Crystal record: Rb2CdHgF6 (Fm-3m)

Rb2CdHgF6 was built from CsCdF3 (Pm-3m; itself a randomly generated crystal) by replacing Cs by Rb, then replacing 50% of the Cd by Hg in an ordered pattern.

How was it computed?
We optimised the atoms and lattice with plane-wave PBE in VASP, keeping the symmetry. We then ran the hybrid HSE06@PBE (GPAW) on the result. For comparison we relaxed it with the machine-learned potential SevenNet-0.

Computing times, on virtual CPUs of a shared server
Method | k-points | One run
PBE (VASP) | 5×5×5 | not given
TPSS (Quantum ESPRESSO) | 5×5×5 | 7.1 min on 4 CPUs
HSE06@PBE (GPAW) | 3×3×3 | not given
SevenNet-0 | n/a | under 1 s on 1 CPU
One run is the wall time to compute the 10-atom cell from scratch, at fixed geometry with those k-points, plus any analysis of its bands, orbitals and charges, which differs between methods.

A machine-learned potential finds that this structure, once disturbed, distorts and gains at least 7 meV per atom. Spin-orbit coupling is left out of the properties listed below, though the crystal holds Hg.

Where are the atoms?
data_Rb2CdHgF6
_symmetry_space_group_name_H-M 'Fm-3m'
_symmetry_Int_Tables_number 225
_cell_length_a 9.129
_cell_length_b 9.129
_cell_length_c 9.129
_cell_angle_alpha 90
_cell_angle_beta 90
_cell_angle_gamma 90
loop_
_atom_site_label
_atom_site_fract_x
_atom_site_fract_y
_atom_site_fract_z
F1 0 0 0.2542
Hg1 0 0 0
Cd1 0 0 0.5
Rb1 0.25 0.25 0.25

What does the calculation predict?
Property | Method and value
Band gap (eV) | PBE gives 1.68, HSE06@PBE gives 3.57
Formation energy (eV/atom) | PBE gives −2.200, SevenNet-0 gives −2.195
Volume per atom (Å³) | PBE gives 19.02, SevenNet-0 gives 19.09
Bulk modulus (GPa) | PBE gives 52, SevenNet-0 gives 51
Harmonic-mean electron mass (m_e) | PBE gives 0.411
Shear modulus (GPa) | PBE gives 17, SevenNet-0 gives 16

In PBE the gap is direct in this ordered cell; the valence edge is mainly F p and Hg d; the conduction edge is mainly Hg s and Cd s.

What is known of its stability?
At 0 K, PBE finds it unstable, with imaginary vibration at the zone centre (down to 70i cm⁻¹).